Relaxed structures from a DFT study of a free-standing (112) film of 8 cation layers cut from tetragonal (P42/nmc) HfO2; indexed on a 3.6 × 3.6 × 5.2 Å cell, with 1 × (O added as a peroxide) on each face per 36 Å² cell

They can include metastable forms, forms that only their symmetry keeps from distorting, and reference structures, such as a clean host or a free molecule. Many lattices were held, and may come from another functional. Learned potentials proposed many of the starting structures, and made any amorphous part.

A film (16 Hf and 34 O atoms), relaxed in r2SCAN+rVV10:
50
Lattice="5.0421 0 0 0 7.2123 0 0 0 28.5" pbc="T T F"
O 1.743 2.15 6.991
O 4.299 5.042 7.067
O 4.3 6.514 7.054
Hf 2.631 3.803 7.743
O 1.833 5.797 7.75
Hf 2.654 0.533 7.774
O 3.999 2.2 7.855
Hf 0.141 5.767 8.955
O 1.258 3.725 9.24
O 1.294 0.639 9.349
O 3.822 0.108 9.504
O 3.771 4.257 9.535
Hf 4.921 2.178 9.597
O 3.393 2.147 10.903
O 0.956 5.711 10.892
Hf 2.367 0.388 11.226
Hf 2.398 4.039 11.201
O 1 2.353 11.417
O 3.331 5.876 11.642
O 3.751 3.78 12.817
Hf 4.935 5.826 12.844
O 1.137 0.243 12.908
O 3.676 0.675 13.111
O 1.264 4.283 13.141
Hf 5.04 2.205 13.188
O 1.366 2.139 14.694
Hf 2.603 4.146 14.73
O 4.055 5.63 14.673
Hf 2.646 0.528 14.922
O 3.888 2.532 15.018
O 1.597 6.033 15.156
O 4.21 0.431 16.203
O 1.497 3.924 16.476
Hf 0.153 5.922 16.612
Hf 0.131 2.32 16.673
O 1.548 0.736 16.894
O 4.067 4.227 16.858
O 3.773 2.126 18.287
Hf 2.66 4.185 18.316
O 3.673 6.211 18.359
O 1.169 5.698 18.504
O 1.242 2.67 18.713
Hf 2.421 0.597 18.765
O 3.806 4.148 19.957
Hf 4.85 6.057 20.102
O 1.027 0.53 20.17
Hf 4.872 2.301 20.162
O 3.66 0.595 20.467
O 0.795 4.884 21.376
O 0.74 3.46 21.509

A film (16 Hf and 34 O atoms), relaxed in r2SCAN+rVV10:
50
Lattice="5.0421 0 0 0 7.2123 0 0 0 29.1" pbc="T T F"
O 1.789 2.894 6.98
O 1.742 1.468 7.098
O 3.921 5.757 8.011
Hf 2.71 4.05 8.322
O 1.513 5.82 8.304
Hf 2.733 0.297 8.372
O 3.78 2.203 8.51
Hf 0.12 5.754 9.708
O 1.308 3.686 9.785
O 1.379 0.66 9.966
O 3.918 0.148 10.112
Hf 4.917 2.173 10.157
O 3.822 4.218 10.186
O 3.495 2.129 11.601
O 1.008 5.65 11.577
Hf 2.416 4.024 11.823
Hf 2.391 0.416 11.855
O 1.036 2.396 12.01
O 3.392 5.905 12.232
O 1.066 0.286 13.428
O 3.728 3.815 13.459
Hf 4.939 5.83 13.521
O 3.623 0.68 13.775
Hf 5.006 2.208 13.757
O 1.228 4.248 13.779
O 1.299 2.104 15.319
Hf 2.562 4.143 15.342
O 3.947 5.67 15.322
Hf 2.628 0.521 15.576
O 3.841 2.536 15.638
O 1.463 6.064 15.674
O 4.174 0.446 16.865
O 1.487 3.954 17.089
Hf 0.133 5.934 17.243
Hf 0.108 2.327 17.276
O 1.517 0.702 17.521
O 4.07 4.223 17.495
O 3.744 2.133 18.912
Hf 2.649 4.179 18.941
O 3.648 6.204 18.987
O 1.145 5.691 19.132
O 1.217 2.665 19.315
Hf 2.404 0.598 19.39
O 3.785 4.148 20.588
Hf 4.832 6.054 20.727
O 1.011 0.531 20.794
Hf 4.855 2.301 20.777
O 3.645 0.595 21.087
O 0.78 4.883 22.001
O 0.733 3.458 22.12

A film (16 Hf and 34 O atoms), relaxed in r2SCAN+rVV10:
50
Lattice="5.0421 0 0 0 7.2123 0 0 0 29.3" pbc="T T F"
O 3.053 5.554 6.99
O 0.586 2.71 7.212
O 0.614 1.24 7.253
O 3.057 2.041 7.882
Hf 2.218 3.968 7.895
Hf 2.295 7.208 7.869
O 0.931 5.649 8.119
Hf 4.723 1.934 9.098
O 3.773 7.14 9.188
O 3.544 4.203 9.491
O 1.043 3.528 9.674
O 1.169 0.448 9.823
Hf 5.024 5.63 9.844
O 3.583 1.936 10.821
Hf 2.521 3.747 11.295
O 1.297 5.488 11.425
Hf 2.387 0.397 11.538
O 3.797 6.07 11.554
O 1.402 2.246 12.049
O 3.944 3.798 12.754
Hf 4.934 5.728 13.214
O 1.258 0.062 13.324
O 3.733 0.764 13.357
Hf 0.059 2.294 13.558
O 1.125 4.219 13.894
O 3.623 5.72 14.738
Hf 2.579 0.429 15.05
O 1.195 1.961 15.264
O 3.757 2.668 15.279
Hf 2.398 4.218 15.459
O 1.388 6.141 15.863
O 3.884 0.472 16.598
Hf 4.897 2.356 17.022
O 1.312 3.836 17.145
O 3.82 4.48 17.2
Hf 0.019 6.194 17.361
O 1.029 0.837 17.794
O 3.764 2.321 18.775
Hf 2.58 4.343 18.887
O 3.543 6.415 18.976
O 1.018 5.725 19.146
Hf 2.317 0.877 19.412
O 1.399 2.849 19.646
O 3.783 4.307 20.474
Hf 4.744 6.23 20.745
O 0.962 0.632 20.833
Hf 4.833 2.498 20.81
O 3.594 0.83 21.067
O 0.557 5.054 22.104
O 0.427 3.642 22.31
